Relaxed structures: In0.4375Ga0.5625As/Al0.3125Ga0.6875P0.6875Sb0.3125 on GaAs(001)

Each layer is strained to the substrate's lattice, and an alloy is one quasirandom cell.

A superlattice of the two layers (Al8As24Ga30In10P18Sb6), relaxed in r2SCAN:
96
Lattice="7.9917 0 0 0 7.9917 0 0 0 35.0372" pbc="T T T"
In 7.96 4.01 0.638
In 7.964 7.982 0.651
Ga 4.015 0.112 0.824
Ga 4.02 3.883 0.772
As 2.062 4.05 2.19
As 2.042 7.938 2.236
As 5.944 0.033 2.321
As 5.923 3.969 2.283
Ga 2.045 5.975 3.686
Ga 5.95 5.98 3.696
In 1.999 2.017 3.794
Ga 5.978 2.019 3.764
As 0.001 5.91 5.071
As 4 5.992 5.189
As 4.104 1.994 5.321
As 7.871 2.088 5.27
Ga 4.025 4.032 6.675
Ga 7.947 4.056 6.689
In 7.958 7.936 6.718
Ga 4.04 7.95 6.684
As 2.008 4.007 8.047
As 2.121 0 8.152
As 5.967 4.105 8.171
As 5.878 7.887 8.275
In 2.083 2.032 9.754
In 5.935 2.027 9.763
In 2.069 5.968 9.758
Ga 5.929 5.968 9.758
As 7.891 5.987 11.168
As 0.016 2.002 11.292
As 4.106 5.967 11.402
As 4.008 2.017 11.532
Ga 4.041 4.036 12.922
In 7.959 4.037 12.871
Ga 4.043 7.946 12.878
In 7.957 7.947 12.859
As 2.096 7.864 14.339
As 2.088 4.116 14.366
As 5.915 4.004 14.486
As 5.906 7.984 14.468
In 2.052 1.986 15.84
Ga 5.943 1.996 15.89
Ga 2.041 5.998 15.906
Ga 5.965 5.996 15.914
As 7.91 1.981 17.316
As 0.005 6.006 17.306
As 4.005 6.006 17.393
As 4.082 1.984 17.458
Ga 7.981 3.977 18.714
Al 7.965 0.017 18.76
Ga 4.016 4.009 18.822
Al 4.027 7.977 18.863
P 1.96 0.025 20.089
P 1.959 3.977 20.075
P 6.044 3.997 20.116
P 6.039 0 20.184
Al 1.865 5.992 21.358
Ga 1.968 2.008 21.457
Ga 6.029 2.04 21.51
Ga 6.136 5.954 21.466
P 3.968 2.048 22.784
P 0.033 2.02 22.869
P 0.051 5.959 22.871
Sb 3.972 5.969 22.884
Ga 3.996 0.199 24.207
Ga 0.019 7.984 24.155
Ga 3.865 3.82 24.348
Ga 0.127 3.984 24.283
Sb 2.004 0.04 25.811
Sb 6 0.047 25.805
P 1.999 3.918 25.805
Sb 5.994 3.946 25.808
Ga 2.118 5.838 27.212
Al 1.984 2.13 27.392
Al 5.805 5.987 27.38
Ga 6.033 2.006 27.507
P 0.039 2.032 28.797
P 3.977 2.024 28.756
Sb 0.021 5.976 28.771
P 3.924 5.963 28.782
Al 3.955 0.021 30.097
Ga 3.987 3.974 30.15
Al 0.034 0.167 30.23
Ga 0.002 3.858 30.272
P 5.961 0.057 31.449
P 2.028 0.061 31.527
P 2.024 3.947 31.549
P 5.961 3.949 31.52
Ga 6.058 6.012 32.731
Al 1.902 6.004 32.77
Ga 5.925 1.987 32.912
Ga 2.055 1.999 32.952
P 7.976 1.994 34.149
P 7.963 6.002 34.099
Sb 4.012 6.009 34.322
P 4.002 1.984 34.389
